Relaxed structures from a DFT study of CHCHC adsorbed on Mo/N-terminated β-Mo2N(001)

They can include metastable forms and reference structures, such as a clean host or a free molecule. Learned potentials proposed many of the starting structures, and made any amorphous part.

A slab (C3H2Mo72N36), relaxed in rev-vdW-DF2 with the first 72 atoms held:
113
Lattice="12.0037 0 0 -3.0009 9.0027 0 0 0 27.5" pbc="T T F"
Mo 1.511 1.5 6
Mo 7.512 1.5 6
Mo -1.49 4.501 6
Mo 4.511 4.501 6
Mo 1.51 7.502 6
Mo 7.512 7.502 6
N 0.01 0 6.094
N 6.012 0 6.094
N 3.011 3.001 6.094
N 9.013 3.001 6.094
N 0.01 6.002 6.094
N 6.012 6.002 6.094
Mo 4.511 1.5 6.189
Mo 10.513 1.5 6.189
Mo 1.511 4.501 6.189
Mo 7.512 4.501 6.189
Mo -1.49 7.502 6.189
Mo 4.511 7.502 6.189
Mo 3.011 0 7.997
Mo 9.013 0 7.997
Mo 0.01 3.001 7.997
Mo 6.012 3.001 7.997
Mo 3.011 6.002 7.997
Mo 9.013 6.002 7.997
N 1.511 1.5 8.091
N 7.512 1.5 8.091
N -1.49 4.501 8.091
N 4.511 4.501 8.091
N 1.51 7.502 8.091
N 7.512 7.502 8.091
Mo 0.01 0 8.185
Mo 6.012 0 8.185
Mo 3.011 3.001 8.185
Mo 9.013 3.001 8.185
Mo 0.01 6.002 8.185
Mo 6.012 6.002 8.185
Mo 4.511 1.5 9.993
Mo 10.513 1.5 9.993
Mo 1.511 4.501 9.993
Mo 7.512 4.501 9.993
Mo -1.49 7.502 9.993
Mo 4.511 7.502 9.993
N 3.011 0 10.088
N 9.013 0 10.088
N 0.01 3.001 10.088
N 6.012 3.001 10.088
N 3.011 6.002 10.088
N 9.013 6.002 10.088
Mo 1.511 1.5 10.182
Mo 7.512 1.5 10.182
Mo -1.49 4.501 10.182
Mo 4.511 4.501 10.182
Mo 1.51 7.502 10.182
Mo 7.512 7.502 10.182
Mo 0.01 0 11.99
Mo 6.012 0 11.99
Mo 3.011 3.001 11.99
Mo 9.013 3.001 11.99
Mo 0.01 6.002 11.99
Mo 6.012 6.002 11.99
N 4.511 1.5 12.084
N 10.513 1.5 12.084
N 1.511 4.501 12.084
N 7.512 4.501 12.084
N -1.49 7.502 12.084
N 4.511 7.502 12.084
Mo 3.011 0 12.178
Mo 9.013 0 12.178
Mo 0.01 3.001 12.178
Mo 6.012 3.001 12.178
Mo 3.011 6.002 12.178
Mo 9.013 6.002 12.178
N 3.022 2.972 14.049
N 11.991 0.005 14.071
Mo 1.486 1.501 14.141
N 8.991 3.015 14.053
N 0.017 5.982 14.069
N 6.007 6.002 14.059
Mo 1.522 7.475 14.139
N 3.007 8.993 14.055
Mo 7.495 1.506 14.158
Mo 10.508 1.535 14.246
Mo -1.501 4.521 14.158
Mo 1.525 4.478 14.245
Mo 4.521 4.487 14.153
Mo 7.46 4.461 14.246
Mo -1.494 7.498 14.184
Mo 7.52 7.498 14.167
Mo 4.562 1.536 14.256
Mo 4.511 7.499 14.269
Mo 6.043 0.003 16.05
Mo 9.027 0.024 15.986
Mo 0.022 2.995 15.991
Mo 3.008 3.03 16.041
Mo 6.021 3.013 15.991
Mo 9.013 2.992 16.048
Mo 3.003 6.002 15.992
Mo 6.002 5.995 16.057
Mo -0.115 6.084 16.075
Mo 9.1 6.099 16.089
Mo -2.895 8.889 16.076
Mo 0.011 8.99 16.102
N 1.497 1.542 16.285
N 7.504 1.514 16.343
N 4.519 4.49 16.341
N 10.507 4.452 16.311
N 1.561 7.471 16.281
N 7.453 7.514 16.311
C -1.501 7.49 17.055
C -0.091 8.892 18.245
C -1.047 7.938 18.394
H 3.417 0.394 19.074
H -1.453 7.532 19.335

A slab (C3H2Mo72N36), relaxed in rev-vdW-DF2 with the first 72 atoms held:
113
Lattice="12.0037 0 0 -3.0009 9.0027 0 0 0 27.5" pbc="T T F"
Mo 1.511 1.5 6
Mo 7.512 1.5 6
Mo -1.49 4.501 6
Mo 4.511 4.501 6
Mo 1.51 7.502 6
Mo 7.512 7.502 6
N 0.01 0 6.094
N 6.012 0 6.094
N 3.011 3.001 6.094
N 9.013 3.001 6.094
N 0.01 6.002 6.094
N 6.012 6.002 6.094
Mo 4.511 1.5 6.189
Mo 10.513 1.5 6.189
Mo 1.511 4.501 6.189
Mo 7.512 4.501 6.189
Mo -1.49 7.502 6.189
Mo 4.511 7.502 6.189
Mo 3.011 0 7.997
Mo 9.013 0 7.997
Mo 0.01 3.001 7.997
Mo 6.012 3.001 7.997
Mo 3.011 6.002 7.997
Mo 9.013 6.002 7.997
N 1.511 1.5 8.091
N 7.512 1.5 8.091
N -1.49 4.501 8.091
N 4.511 4.501 8.091
N 1.51 7.502 8.091
N 7.512 7.502 8.091
Mo 0.01 0 8.185
Mo 6.012 0 8.185
Mo 3.011 3.001 8.185
Mo 9.013 3.001 8.185
Mo 0.01 6.002 8.185
Mo 6.012 6.002 8.185
Mo 4.511 1.5 9.993
Mo 10.513 1.5 9.993
Mo 1.511 4.501 9.993
Mo 7.512 4.501 9.993
Mo -1.49 7.502 9.993
Mo 4.511 7.502 9.993
N 3.011 0 10.088
N 9.013 0 10.088
N 0.01 3.001 10.088
N 6.012 3.001 10.088
N 3.011 6.002 10.088
N 9.013 6.002 10.088
Mo 1.511 1.5 10.182
Mo 7.512 1.5 10.182
Mo -1.49 4.501 10.182
Mo 4.511 4.501 10.182
Mo 1.51 7.502 10.182
Mo 7.512 7.502 10.182
Mo 0.01 0 11.99
Mo 6.012 0 11.99
Mo 3.011 3.001 11.99
Mo 9.013 3.001 11.99
Mo 0.01 6.002 11.99
Mo 6.012 6.002 11.99
N 4.511 1.5 12.084
N 10.513 1.5 12.084
N 1.511 4.501 12.084
N 7.512 4.501 12.084
N -1.49 7.502 12.084
N 4.511 7.502 12.084
Mo 3.011 0 12.178
Mo 9.013 0 12.178
Mo 0.01 3.001 12.178
Mo 6.012 3.001 12.178
Mo 3.011 6.002 12.178
Mo 9.013 6.002 12.178
N 6.008 0.005 14.046
N 6.002 6.005 14.044
N -0.008 0.025 14.07
N 3.005 2.997 14.061
N 8.993 3.021 14.051
N 0.008 5.992 14.054
Mo 1.486 7.497 14.105
Mo 7.494 7.528 14.101
Mo 1.474 1.508 14.167
Mo 7.497 1.513 14.155
Mo 7.431 4.439 14.221
Mo -1.456 4.517 14.171
Mo 4.526 4.477 14.154
Mo -1.466 7.512 14.199
Mo 4.529 7.517 14.247
Mo 4.544 1.522 14.259
Mo 10.519 1.534 14.26
Mo 1.475 4.486 14.295
Mo 6.103 0.042 16.039
Mo 9.018 0.013 15.969
Mo -0.002 2.964 16.027
Mo 2.992 3.018 16.048
Mo 6.015 2.995 15.983
Mo 9.008 3.024 16.04
Mo 3.051 5.968 15.958
Mo 5.973 5.989 16.038
Mo 9.01 6.045 16.012
Mo -2.861 8.863 16.102
Mo 0.049 8.948 16.073
Mo -0.079 6.251 16.199
N 1.703 7.498 16.158
N 7.414 7.519 16.218
N 1.532 1.488 16.338
N -1.453 4.466 16.306
N 4.525 4.453 16.346
N 7.539 1.551 16.358
C -2.001 7.213 17.274
C 0.142 7.949 17.998
C -0.945 7.125 18.251
H 1.02 7.889 18.656
H -1.032 6.452 19.117

A slab (C3H2Mo72N36), relaxed in rev-vdW-DF2 with the first 72 atoms held:
113
Lattice="12.0037 0 0 -3.0009 9.0027 0 0 0 27.5" pbc="T T F"
Mo 1.511 1.5 6
Mo 7.512 1.5 6
Mo -1.49 4.501 6
Mo 4.511 4.501 6
Mo 1.51 7.502 6
Mo 7.512 7.502 6
N 0.01 0 6.094
N 6.012 0 6.094
N 3.011 3.001 6.094
N 9.013 3.001 6.094
N 0.01 6.002 6.094
N 6.012 6.002 6.094
Mo 4.511 1.5 6.189
Mo 10.513 1.5 6.189
Mo 1.511 4.501 6.189
Mo 7.512 4.501 6.189
Mo -1.49 7.502 6.189
Mo 4.511 7.502 6.189
Mo 3.011 0 7.997
Mo 9.013 0 7.997
Mo 0.01 3.001 7.997
Mo 6.012 3.001 7.997
Mo 3.011 6.002 7.997
Mo 9.013 6.002 7.997
N 1.511 1.5 8.091
N 7.512 1.5 8.091
N -1.49 4.501 8.091
N 4.511 4.501 8.091
N 1.51 7.502 8.091
N 7.512 7.502 8.091
Mo 0.01 0 8.185
Mo 6.012 0 8.185
Mo 3.011 3.001 8.185
Mo 9.013 3.001 8.185
Mo 0.01 6.002 8.185
Mo 6.012 6.002 8.185
Mo 4.511 1.5 9.993
Mo 10.513 1.5 9.993
Mo 1.511 4.501 9.993
Mo 7.512 4.501 9.993
Mo -1.49 7.502 9.993
Mo 4.511 7.502 9.993
N 3.011 0 10.088
N 9.013 0 10.088
N 0.01 3.001 10.088
N 6.012 3.001 10.088
N 3.011 6.002 10.088
N 9.013 6.002 10.088
Mo 1.511 1.5 10.182
Mo 7.512 1.5 10.182
Mo -1.49 4.501 10.182
Mo 4.511 4.501 10.182
Mo 1.51 7.502 10.182
Mo 7.512 7.502 10.182
Mo 0.01 0 11.99
Mo 6.012 0 11.99
Mo 3.011 3.001 11.99
Mo 9.013 3.001 11.99
Mo 0.01 6.002 11.99
Mo 6.012 6.002 11.99
N 4.511 1.5 12.084
N 10.513 1.5 12.084
N 1.511 4.501 12.084
N 7.512 4.501 12.084
N -1.49 7.502 12.084
N 4.511 7.502 12.084
Mo 3.011 0 12.178
Mo 9.013 0 12.178
Mo 0.01 3.001 12.178
Mo 6.012 3.001 12.178
Mo 3.011 6.002 12.178
Mo 9.013 6.002 12.178
N 6.014 5.997 14.044
N 6.021 0.006 14.057
Mo 1.5 1.495 14.122
Mo 7.539 1.478 14.141
N 3.022 2.996 14.072
N 9.029 2.995 14.055
Mo 4.553 4.484 14.124
N 0.02 6 14.064
N -2.994 8.989 14.06
Mo -1.487 4.503 14.165
Mo 7.533 4.511 14.241
Mo 1.488 7.529 14.168
Mo 7.481 7.486 14.168
Mo 4.466 1.464 14.252
Mo 10.504 1.478 14.258
Mo 1.526 4.483 14.263
Mo -1.486 7.494 14.264
Mo 4.529 7.504 14.261
Mo 0.02 0.008 16.05
Mo 3.001 0.003 15.979
Mo -0.004 3.015 15.969
Mo 9.027 2.988 16.043
Mo 9.058 6.012 15.963
Mo 2.95 6.079 15.971
Mo 3.019 8.972 16.045
Mo 6.012 8.994 15.998
Mo 2.947 2.891 16.109
Mo 6.08 3.033 16.078
Mo 0.05 5.975 16.055
Mo 6.186 5.97 16.136
N 1.466 1.495 16.341
N 7.53 1.47 16.311
N -1.487 4.503 16.343
N 4.471 4.697 16.332
N 7.579 7.537 16.353
N 1.451 7.556 16.367
C 4.368 3.708 17.383
C 6.56 4.656 17.799
C 5.537 3.741 18.204
H 7.471 4.627 18.416
H 5.629 3.066 19.06

A slab (C3H2Mo72N36), relaxed in rev-vdW-DF2 with the first 72 atoms held:
113
Lattice="12.0037 0 0 -3.0009 9.0027 0 0 0 27.5" pbc="T T F"
Mo 1.511 1.5 6
Mo 7.512 1.5 6
Mo -1.49 4.501 6
Mo 4.511 4.501 6
Mo 1.51 7.502 6
Mo 7.512 7.502 6
N 0.01 0 6.094
N 6.012 0 6.094
N 3.011 3.001 6.094
N 9.013 3.001 6.094
N 0.01 6.002 6.094
N 6.012 6.002 6.094
Mo 4.511 1.5 6.189
Mo 10.513 1.5 6.189
Mo 1.511 4.501 6.189
Mo 7.512 4.501 6.189
Mo -1.49 7.502 6.189
Mo 4.511 7.502 6.189
Mo 3.011 0 7.997
Mo 9.013 0 7.997
Mo 0.01 3.001 7.997
Mo 6.012 3.001 7.997
Mo 3.011 6.002 7.997
Mo 9.013 6.002 7.997
N 1.511 1.5 8.091
N 7.512 1.5 8.091
N -1.49 4.501 8.091
N 4.511 4.501 8.091
N 1.51 7.502 8.091
N 7.512 7.502 8.091
Mo 0.01 0 8.185
Mo 6.012 0 8.185
Mo 3.011 3.001 8.185
Mo 9.013 3.001 8.185
Mo 0.01 6.002 8.185
Mo 6.012 6.002 8.185
Mo 4.511 1.5 9.993
Mo 10.513 1.5 9.993
Mo 1.511 4.501 9.993
Mo 7.512 4.501 9.993
Mo -1.49 7.502 9.993
Mo 4.511 7.502 9.993
N 3.011 0 10.088
N 9.013 0 10.088
N 0.01 3.001 10.088
N 6.012 3.001 10.088
N 3.011 6.002 10.088
N 9.013 6.002 10.088
Mo 1.511 1.5 10.182
Mo 7.512 1.5 10.182
Mo -1.49 4.501 10.182
Mo 4.511 4.501 10.182
Mo 1.51 7.502 10.182
Mo 7.512 7.502 10.182
Mo 0.01 0 11.99
Mo 6.012 0 11.99
Mo 3.011 3.001 11.99
Mo 9.013 3.001 11.99
Mo 0.01 6.002 11.99
Mo 6.012 6.002 11.99
N 4.511 1.5 12.084
N 10.513 1.5 12.084
N 1.511 4.501 12.084
N 7.512 4.501 12.084
N -1.49 7.502 12.084
N 4.511 7.502 12.084
Mo 3.011 0 12.178
Mo 9.013 0 12.178
Mo 0.01 3.001 12.178
Mo 6.012 3.001 12.178
Mo 3.011 6.002 12.178
Mo 9.013 6.002 12.178
N 0.021 0.024 14.067
Mo 1.484 1.513 14.149
N 3.02 2.994 14.063
N 9 3.003 14.052
Mo 4.517 4.496 14.143
Mo 10.479 4.541 14.114
N 0.016 5.981 14.051
N 6.024 6.015 14.053
Mo 1.531 7.48 14.148
N 3.003 8.995 14.067
Mo 7.502 1.512 14.164
Mo -1.501 7.503 14.191
Mo 7.523 7.52 14.168
Mo 4.54 1.54 14.265
Mo 10.524 1.517 14.266
Mo 1.507 4.482 14.267
Mo 7.5 4.495 14.263
Mo 4.507 7.496 14.268
Mo 0.068 3.012 16.01
Mo 6.023 3.006 15.977
Mo 9.023 3.001 16.042
Mo 3.036 6.011 15.977
Mo 5.973 5.967 16.049
Mo 9.047 6.024 16
Mo -0.073 6.112 16.044
Mo -0.057 8.927 16.042
Mo 6.007 9.001 15.977
Mo 6.056 0.007 16.061
Mo 3.018 2.986 16.101
Mo -2.878 8.852 16.125
N 7.525 1.524 16.345
N -1.467 4.473 16.294
N 4.499 4.456 16.33
N 1.591 7.483 16.304
N 7.433 7.466 16.304
C 1.518 1.208 17.126
N 1.483 2.55 17.386
C -1.41 7.757 17.362
C 1.609 0.069 18.011
H -1.377 6.949 18.128
H 1.657 0.184 19.105

A slab (C3H2Mo72N36), relaxed in rev-vdW-DF2 with the first 72 atoms held:
113
Lattice="12.0037 0 0 -3.0009 9.0027 0 0 0 27.5" pbc="T T F"
Mo 1.511 1.5 6
Mo 7.512 1.5 6
Mo -1.49 4.501 6
Mo 4.511 4.501 6
Mo 1.51 7.502 6
Mo 7.512 7.502 6
N 0.01 0 6.094
N 6.012 0 6.094
N 3.011 3.001 6.094
N 9.013 3.001 6.094
N 0.01 6.002 6.094
N 6.012 6.002 6.094
Mo 4.511 1.5 6.189
Mo 10.513 1.5 6.189
Mo 1.511 4.501 6.189
Mo 7.512 4.501 6.189
Mo -1.49 7.502 6.189
Mo 4.511 7.502 6.189
Mo 3.011 0 7.997
Mo 9.013 0 7.997
Mo 0.01 3.001 7.997
Mo 6.012 3.001 7.997
Mo 3.011 6.002 7.997
Mo 9.013 6.002 7.997
N 1.511 1.5 8.091
N 7.512 1.5 8.091
N -1.49 4.501 8.091
N 4.511 4.501 8.091
N 1.51 7.502 8.091
N 7.512 7.502 8.091
Mo 0.01 0 8.185
Mo 6.012 0 8.185
Mo 3.011 3.001 8.185
Mo 9.013 3.001 8.185
Mo 0.01 6.002 8.185
Mo 6.012 6.002 8.185
Mo 4.511 1.5 9.993
Mo 10.513 1.5 9.993
Mo 1.511 4.501 9.993
Mo 7.512 4.501 9.993
Mo -1.49 7.502 9.993
Mo 4.511 7.502 9.993
N 3.011 0 10.088
N 9.013 0 10.088
N 0.01 3.001 10.088
N 6.012 3.001 10.088
N 3.011 6.002 10.088
N 9.013 6.002 10.088
Mo 1.511 1.5 10.182
Mo 7.512 1.5 10.182
Mo -1.49 4.501 10.182
Mo 4.511 4.501 10.182
Mo 1.51 7.502 10.182
Mo 7.512 7.502 10.182
Mo 0.01 0 11.99
Mo 6.012 0 11.99
Mo 3.011 3.001 11.99
Mo 9.013 3.001 11.99
Mo 0.01 6.002 11.99
Mo 6.012 6.002 11.99
N 4.511 1.5 12.084
N 10.513 1.5 12.084
N 1.511 4.501 12.084
N 7.512 4.501 12.084
N -1.49 7.502 12.084
N 4.511 7.502 12.084
Mo 3.011 0 12.178
Mo 9.013 0 12.178
Mo 0.01 3.001 12.178
Mo 6.012 3.001 12.178
Mo 3.011 6.002 12.178
Mo 9.013 6.002 12.178
N 3.017 2.995 14.001
N 11.991 0.027 14.053
N 9.011 3.009 14.057
N -0.006 6.018 14.077
N 6.009 5.999 14.059
N 3.014 8.99 14.057
Mo 1.508 1.546 14.168
Mo 7.518 1.491 14.157
Mo 10.465 1.464 14.244
Mo -1.488 4.515 14.168
Mo 1.538 4.475 14.211
Mo 4.481 4.497 14.162
Mo -1.503 7.524 14.237
Mo 1.504 7.492 14.172
Mo 4.556 7.538 14.248
Mo 7.494 7.515 14.161
Mo 4.506 1.489 14.273
Mo 7.518 4.505 14.268
Mo 9.008 0.006 15.991
Mo 6.016 2.997 15.979
Mo 9.018 6.02 15.985
Mo -2.988 8.98 16.048
Mo 0.001 8.99 15.982
Mo 6.018 0.01 16.05
Mo 9.005 2.991 16.055
Mo 0.079 3.08 16.068
Mo 0.119 5.892 16.081
Mo 2.94 5.926 16.07
Mo 6.032 6.016 16.057
Mo 2.988 3.012 16.197
N 1.492 1.459 16.305
N 7.517 1.493 16.34
N 4.563 4.505 16.285
N 10.455 4.513 16.307
N 7.505 7.518 16.342
N 1.508 7.551 16.317
C 1.477 4.534 17.041
C 2.858 3.188 18.327
C 1.906 4.164 18.405
H 3.335 2.739 19.205
H 1.493 4.628 19.317
